Relaxed crystal structures

W5SiB2 (I4/mcm), relaxed in PBE:
{"group": "I4/mcm", "cell": {"a": 6.089, "c": 11.049}, "sites": [["W", "4c", 0, 0, 0], ["W", "16l", 0.1605, 0.6605, 0.1405], ["Si", "4a", 0, 0, 0.25], ["B", "8h", 0.372, 0.872, 0]]}

V5SiB2 (I4/mcm), relaxed in PBE:
{"group": "I4/mcm", "cell": {"a": 5.777, "c": 10.76}, "sites": [["V", "4c", 0, 0, 0], ["V", "16l", 0.1698, 0.6698, 0.1368], ["Si", "4a", 0, 0, 0.25], ["B", "8h", 0.385, 0.885, 0]]}

TaW4SiB2 (I4/mcm), relaxed in PBE:
{"group": "I4/mcm", "cell": {"a": 6.136, "c": 11.073}, "sites": [["Ta", "4c", 0, 0, 0], ["W", "16l", 0.1598, 0.6598, 0.1411], ["Si", "4a", 0, 0, 0.25], ["B", "8h", 0.3745, 0.8745, 0]]}

TaW4SiB2 (C2/m), no spin, relaxed in PBE:
{"group": "C2/m", "cell": {"a": 8.619, "b": 8.643, "c": 7.034, "beta": 127.29}, "sites": [["Ta", "4i", 0.1973, 0, 0.7181], ["W", "4e", 0.25, 0.25, 0], ["W", "4i", 0.4734, 0, 0.2779], ["W", "8j", 0.1398, 0.1629, 0.2809], ["Si", "4h", 0, 0.2536, 0.5], ["B", "4g", 0, 0.371, 0], ["B", "4i", 0.1239, 0, 0.0025]]}

Cr4SiB4 (Immm), relaxed in PBE:
{"group": "Immm", "cell": {"a": 2.92, "b": 2.929, "c": 18.244}, "sites": [["Si", "2a", 0, 0, 0], ["Cr", "4i", 0, 0, 0.4204], ["Cr", "4j", 0.5, 0, 0.2056], ["B", "4i", 0, 0, 0.1167], ["B", "4j", 0.5, 0, 0.3303]]}

Cr4SiB4 (P-4m2), relaxed in PBE:
{"group": "P-4m2", "cell": {"a": 2.928, "c": 9.105}, "sites": [["Si", "1a", 0, 0, 0], ["Cr", "2f", 0.5, 0.5, 0.1593], ["Cr", "2g", 0, 0.5, 0.5895], ["B", "2e", 0, 0, 0.2332], ["B", "2g", 0, 0.5, 0.3401]]}

Cr4SiB4 (P42/mmc), no spin, relaxed in PBE:
{"group": "P4_2/mmc", "cell": {"a": 2.927, "c": 18.226}, "sites": [["Si", "2a", 0, 0, 0], ["Cr", "4h", 0.5, 0.5, 0.0796], ["Cr", "4i", 0, 0.5, 0.2947], ["B", "4g", 0, 0, 0.1166], ["B", "4i", 0, 0.5, 0.17]]}

VCr2SiB4 (Pmmm), relaxed in PBE:
{"group": "Pmmm", "cell": {"a": 2.952, "b": 2.957, "c": 7.8}, "sites": [["Si", "1a", 0, 0, 0], ["Cr", "2t", 0.5, 0.5, 0.1847], ["V", "1d", 0.5, 0, 0.5], ["B", "2q", 0, 0, 0.2717], ["B", "2r", 0, 0.5, 0.3878]]}

TiW2SiB4 (Pmmm), relaxed in PBE:
{"group": "Pmmm", "cell": {"a": 3.147, "b": 3.058, "c": 8.274}, "sites": [["Si", "1a", 0, 0, 0], ["W", "2t", 0.5, 0.5, 0.186], ["Ti", "1d", 0.5, 0, 0.5], ["B", "2q", 0, 0, 0.2827], ["B", "2r", 0, 0.5, 0.3928]]}

TiW2B4 (Immm), no spin, relaxed in PBE:
{"group": "Immm", "cell": {"a": 3.188, "b": 3.081, "c": 13.745}, "sites": [["Ti", "2a", 0, 0, 0], ["W", "4j", 0.5, 0, 0.3136], ["B", "4i", 0, 0, 0.4362], ["B", "4j", 0.5, 0, 0.1322]]}

VCrB3 (Cmcm), relaxed in PBE:
{"group": "Cmcm", "cell": {"a": 2.986, "b": 18.199, "c": 2.959}, "sites": [["V", "4c", 0, 0.9278, 0.25], ["Cr", "4c", 0, 0.2037, 0.25], ["B", "4c", 0, 0.5239, 0.25], ["B", "4c", 0, 0.6196, 0.25], ["B", "4c", 0, 0.3279, 0.25]]}

V3SiB4 (Pmmm), relaxed in PBE:
{"group": "Pmmm", "cell": {"a": 3.067, "b": 2.981, "c": 7.839}, "sites": [["Si", "1a", 0, 0, 0], ["V", "2t", 0.5, 0.5, 0.1847], ["V", "1d", 0.5, 0, 0.5], ["B", "2q", 0, 0, 0.274], ["B", "2r", 0, 0.5, 0.3887]]}

V3Cr4Si2B10 (Cmmm), relaxed in PBE:
{"group": "Cmmm", "cell": {"a": 2.963, "b": 36.341, "c": 2.969}, "sites": [["V", "2d", 0, 0, 0.5], ["V", "4j", 0, 0.2139, 0.5], ["Cr", "4j", 0, 0.4323, 0.5], ["Cr", "4j", 0, 0.353, 0.5], ["Si", "4i", 0, 0.107, 0], ["B", "4i", 0, 0.476, 0], ["B", "4i", 0, 0.0488, 0], ["B", "4i", 0, 0.165, 0], ["B", "4i", 0, 0.31, 0], ["B", "4i", 0, 0.262, 0]]}
